Relaxed point defects in PbSnTe2 (R-3m)

Each is one defect in a periodic cell, named by the atoms that it adds and removes. Nearby atoms may have rearranged, and its site needn't be the most stable one. Unless it was free, the lattice is the bulk crystal's, which may come from another functional.

One interstitial Co atom (CoPb12Sn12Te24, charge +3, atomic moments summing to 1.9 μB), loosely relaxed in r2SCAN+rVV10:
49
Lattice="-9.0684 2.6178 -7.4061 -2.2671 -9.1624 -7.4061 -11.3355 1.3089 7.4061" pbc="T T T"
Sn -11.328 -3.928 -11.104
Te -6.841 -6.565 -9.391
Te -11.327 -6.536 -9.369
Te -9.108 -2.64 -9.386
Te -13.629 -2.623 -9.318
Pb -9.118 -5.266 -7.513
Pb -18.121 -5.207 -7.507
Pb -11.289 -1.314 -7.356
Pb -13.589 -5.282 -7.32
Pb -22.581 -5.184 -7.325
Pb -15.895 -1.322 -7.346
Co -4.541 -2.632 -5.657
Te -4.529 -7.856 -5.538
Te -9.074 -7.847 -5.508
Te -15.896 -3.965 -5.541
Te -20.389 -3.921 -5.5
Te -11.335 -3.932 -5.513
Te -6.768 -3.914 -5.544
Te -13.599 0.003 -5.516
Te -9.061 0.001 -5.54
Sn -11.342 1.3 -3.771
Sn -15.867 -6.522 -3.715
Sn -11.323 -6.532 -3.719
Sn -6.773 -6.544 -3.723
Sn -18.12 -2.604 -3.704
Sn -13.574 -2.614 -3.719
Sn -9.05 -2.604 -3.72
Sn -15.86 1.332 -3.721
Sn -6.809 1.313 -3.701
Sn -4.514 -2.603 -3.158
Te -13.617 -5.251 -2.005
Te -11.316 -1.326 -1.993
Te -18.164 2.624 -2.006
Te -13.608 2.633 -1.994
Te -9.071 -5.239 -1.947
Te -15.851 -1.296 -1.932
Te -6.817 -1.323 -1.918
Te -2.266 -1.298 -1.902
Pb -15.877 -4.011 -0.115
Pb -11.293 -3.937 -0.107
Pb -18.204 0.042 -0.108
Pb -13.531 0.035 -0.122
Pb -9.109 0.045 0.093
Pb -4.519 0.046 0.053
Te -13.657 -2.62 1.862
Te -9.118 -2.619 1.866
Te -15.894 1.255 1.867
Te -11.35 1.3 1.89
Sn -11.316 -1.317 3.695

One interstitial Co atom (CoPb12Sn12Te24, charge +1, atomic moments summing to 1.9 μB), relaxed in r2SCAN+rVV10:
49
Lattice="-9.0684 2.6178 -7.4061 -2.2671 -9.1624 -7.4061 -11.3355 1.3089 7.4061" pbc="T T T"
Sn -11.335 -3.921 -11.125
Te -6.832 -6.578 -9.38
Te -9.115 -2.642 -9.386
Te -11.348 -6.556 -9.344
Te -13.636 -2.638 -9.322
Pb -18.108 -5.226 -7.469
Pb -9.081 -5.248 -7.474
Pb -13.588 -5.253 -7.355
Pb -15.89 -1.32 -7.356
Pb -22.606 -5.195 -7.344
Pb -11.303 -1.308 -7.348
Co -4.564 -2.585 -5.799
Te -6.802 -3.943 -5.585
Te -9.073 -7.864 -5.535
Te -4.545 -7.879 -5.528
Te -15.889 -3.951 -5.529
Te -20.399 -3.927 -5.524
Te -11.338 -3.933 -5.541
Te -13.612 -0.009 -5.526
Te -9.085 -0.006 -5.532
Sn -15.853 -6.531 -3.7
Sn -11.323 -6.528 -3.711
Sn -6.777 -6.544 -3.709
Sn -18.129 -2.613 -3.705
Sn -13.566 -2.624 -3.714
Sn -9.033 -2.597 -3.7
Sn -15.862 1.338 -3.717
Sn -11.333 1.311 -3.736
Sn -6.807 1.329 -3.686
Sn -4.503 -2.605 -3.271
Te -13.59 -5.267 -1.977
Te -9.075 -5.238 -1.957
Te -11.31 -1.336 -1.99
Te -18.161 2.636 -1.976
Te -13.603 2.622 -1.976
Te -15.875 -1.311 -1.894
Te -6.827 -1.326 -1.917
Te -2.252 -1.304 -1.913
Pb -11.316 -3.919 -0.069
Pb -18.211 0.039 -0.072
Pb -13.544 0.008 -0.06
Pb -15.863 -3.959 -0.036
Pb -9.087 0.031 0.058
Pb -4.519 0.028 0.056
Te -13.617 -2.627 1.832
Te -15.883 1.32 1.825
Te -9.102 -2.627 1.878
Te -11.341 1.308 1.883
Sn -11.321 -1.297 3.689

One interstitial Co atom (CoPb12Sn12Te24, atomic moments summing to 1.2 μB), loosely relaxed in r2SCAN+rVV10:
49
Lattice="-9.0684 2.6178 -7.4061 -2.2671 -9.1624 -7.4061 -11.3355 1.3089 7.4061" pbc="T T T"
Sn -11.371 -3.947 -11.145
Te -11.351 -6.529 -9.373
Te -6.851 -6.502 -9.3
Te -13.615 -2.647 -9.292
Te -9.076 -2.593 -9.3
Pb -22.635 -5.209 -7.396
Pb -18.073 -5.223 -7.378
Pb -13.618 -5.236 -7.428
Pb -9.029 -5.243 -7.38
Pb -11.354 -1.357 -7.385
Pb -15.847 -1.327 -7.408
Pb -6.794 -1.346 -7.404
Te -9.12 -7.828 -5.495
Te -4.544 -7.82 -5.515
Te -20.416 -3.912 -5.514
Te -15.888 -3.887 -5.549
Te -11.37 -3.937 -5.488
Te -6.847 -3.932 -5.547
Te -13.641 0.021 -5.518
Te -9.07 0.005 -5.507
Sn -15.812 -6.596 -3.673
Sn -6.811 -6.556 -3.727
Sn -11.368 -6.539 -3.668
Sn -18.143 -2.636 -3.721
Sn -13.576 -2.618 -3.722
Sn -9.065 -2.625 -3.73
Sn -4.438 -2.626 -3.698
Sn -15.863 1.306 -3.731
Sn -11.297 1.326 -3.723
Sn -6.809 1.296 -3.678
Te -15.931 -1.316 -1.974
Te -11.326 -1.313 -1.967
Te -9.103 -5.253 -1.923
Te -13.589 -5.196 -1.879
Te -6.848 -1.267 -1.894
Te -18.165 2.625 -1.915
Te -13.617 2.659 -1.95
Te -2.317 -1.31 -1.784
Pb -13.616 -0.025 -0.11
Pb -15.891 -3.897 -0.017
Pb -11.323 -3.93 -0.022
Pb -9.072 -0.001 -0.05
Pb -4.622 0.031 -0.018
Te -9.084 -2.563 1.898
Te -13.623 -2.55 1.879
Te -15.775 1.251 1.928
Te -11.416 1.285 1.866
Co -13.354 -0.065 3.076
Sn -11.164 -1.396 3.791

One interstitial Co atom (CoPb12Sn12Te24, charge +2, atomic moments summing to 2.6 μB), loosely relaxed in r2SCAN+rVV10:
49
Lattice="-9.0684 2.6178 -7.4061 -2.2671 -9.1624 -7.4061 -11.3355 1.3089 7.4061" pbc="T T T"
Sn -11.334 -3.936 -11.099
Te -6.836 -6.575 -9.386
Te -9.11 -2.631 -9.38
Te -11.345 -6.548 -9.339
Te -13.637 -2.636 -9.299
Pb -9.108 -5.259 -7.494
Pb -18.117 -5.206 -7.489
Pb -13.589 -5.273 -7.334
Pb -22.59 -5.19 -7.339
Pb -15.897 -1.323 -7.337
Pb -11.292 -1.311 -7.346
Co -4.539 -2.623 -5.709
Te -6.774 -3.915 -5.556
Te -4.536 -7.856 -5.535
Te -9.077 -7.843 -5.531
Te -15.898 -3.96 -5.532
Te -20.396 -3.923 -5.519
Te -11.331 -3.934 -5.533
Te -13.607 -0.001 -5.526
Te -9.07 -0.002 -5.534
Sn -11.339 1.306 -3.76
Sn -15.851 -6.531 -3.708
Sn -11.316 -6.527 -3.732
Sn -6.763 -6.542 -3.716
Sn -18.129 -2.611 -3.717
Sn -13.573 -2.621 -3.726
Sn -9.046 -2.594 -3.712
Sn -15.858 1.336 -3.727
Sn -6.818 1.316 -3.691
Sn -4.506 -2.6 -3.185
Te -13.601 -5.259 -1.983
Te -9.075 -5.243 -1.956
Te -11.316 -1.321 -1.989
Te -18.159 2.636 -1.989
Te -13.602 2.635 -1.991
Te -15.863 -1.305 -1.917
Te -6.833 -1.329 -1.898
Te -2.25 -1.295 -1.897
Pb -15.875 -4.017 -0.12
Pb -11.293 -3.932 -0.087
Pb -18.21 0.047 -0.115
Pb -13.526 0.04 -0.121
Pb -9.097 0.034 0.075
Pb -4.519 0.04 0.061
Te -13.648 -2.621 1.842
Te -15.897 1.272 1.849
Te -9.115 -2.624 1.876
Te -11.359 1.293 1.886
Sn -11.313 -1.3 3.7

One interstitial Co atom (CoPb24Sn24Te48, charge -1), relaxed in r2SCAN+rVV10:
97
Lattice="4.5342 -13.0891 -7.4061 9.0684 -10.4713 7.4061 -11.3355 -11.7802 0" pbc="T T T"
Pb -6.757 -24.851 -7.38
Te -4.511 -23.545 -5.454
Te 2.258 -19.682 -5.45
Te -2.25 -19.622 -5.464
Te -0.031 -15.715 -5.488
Te 4.533 -15.714 -5.481
Te 2.253 -11.786 -5.482
Sn 0.008 -26.168 -3.697
Sn 2.258 -22.283 -3.681
Sn -2.252 -22.246 -3.699
Sn -4.523 -18.316 -3.695
Sn -0.013 -18.332 -3.686
Sn 4.537 -18.333 -3.689
Sn 9.067 -18.344 -3.691
Sn -2.283 -14.404 -3.687
Sn 2.253 -14.41 -3.699
Sn 6.793 -14.412 -3.703
Sn 0.005 -10.464 -3.69
Sn 4.513 -10.476 -3.704
Sn 2.254 -6.547 -3.685
Te -0.013 -28.8 -1.889
Te -2.242 -24.887 -1.922
Te 2.254 -24.887 -1.878
Te 6.764 -24.84 -1.867
Te -4.541 -20.91 -1.939
Te 0.008 -20.948 -1.875
Te 4.55 -20.948 -1.904
Te 9.013 -20.946 -1.872
Te -6.805 -17.025 -1.891
Te -2.303 -17.044 -1.913
Te 2.283 -17.015 -1.893
Te 6.802 -17.017 -1.898
Te -4.539 -13.059 -1.903
Te 0.011 -13.084 -1.895
Te 4.495 -13.114 -1.933
Te 2.27 -9.176 -1.889
Te -2.275 -9.147 -1.908
Te -0.026 -5.27 -1.87
Pb -4.541 -23.553 -0.078
Pb 4.517 -31.411 0.006
Pb -2.248 -27.476 0.001
Pb 2.247 -27.493 0.032
Pb 6.783 -27.483 0.007
Pb -0.012 -23.596 0.014
Pb 4.537 -23.565 0.002
Pb 8.999 -23.538 0.029
Pb -6.779 -19.629 0.005
Pb -2.295 -19.636 -0.001
Pb 2.273 -19.64 0.019
Pb 6.797 -19.637 0.014
Pb 11.328 -19.64 0.014
Pb -4.53 -15.733 0.029
Pb 0.023 -15.696 0.035
Pb 4.516 -15.708 0.01
Pb -6.814 -11.793 0.009
Pb -2.267 -11.782 0.01
Pb 2.27 -11.809 0.012
Pb -0.013 -7.851 0.005
Pb -4.539 -7.845 0.002
Pb -2.286 -3.998 0.042
Pb 2.263 -3.927 0.01
Te 2.236 -30.117 1.926
Te 0.036 -26.205 1.9
Te 4.527 -26.154 1.924
Te -2.359 -22.291 1.908
Te -4.539 -18.29 1.901
Te -0.014 -18.337 1.928
Te 4.522 -18.304 1.936
Te 9.063 -18.312 1.929
Te -6.81 -14.407 1.929
Te -2.26 -14.401 1.915
Te 2.229 -14.421 1.893
Te 6.794 -14.294 1.912
Te -4.518 -10.48 1.945
Te 0.004 -10.496 1.94
Te 4.62 -10.506 1.928
Te 2.271 -6.547 1.92
Te 2.23 -22.244 1.953
Te 6.769 -22.245 1.964
Co 6.848 -11.775 3.131
Sn 2.255 -24.871 3.714
Sn 4.506 -20.95 3.72
Sn -0.005 -20.947 3.738
Sn -2.269 -17.027 3.714
Sn 2.255 -17.02 3.714
Sn 6.784 -17.007 3.735
Sn 0.012 -13.101 3.708
Sn 4.613 -13.058 3.739
Sn 9.019 -13.064 3.738
Sn 2.264 -9.172 3.732
Sn 6.804 -9.225 3.745
Te 0.015 -23.538 5.543
Te -2.244 -19.63 5.549
Te 2.234 -19.644 5.506
Te 0.008 -15.725 5.491
Te 4.536 -15.739 5.538
Te 6.779 -11.802 5.675
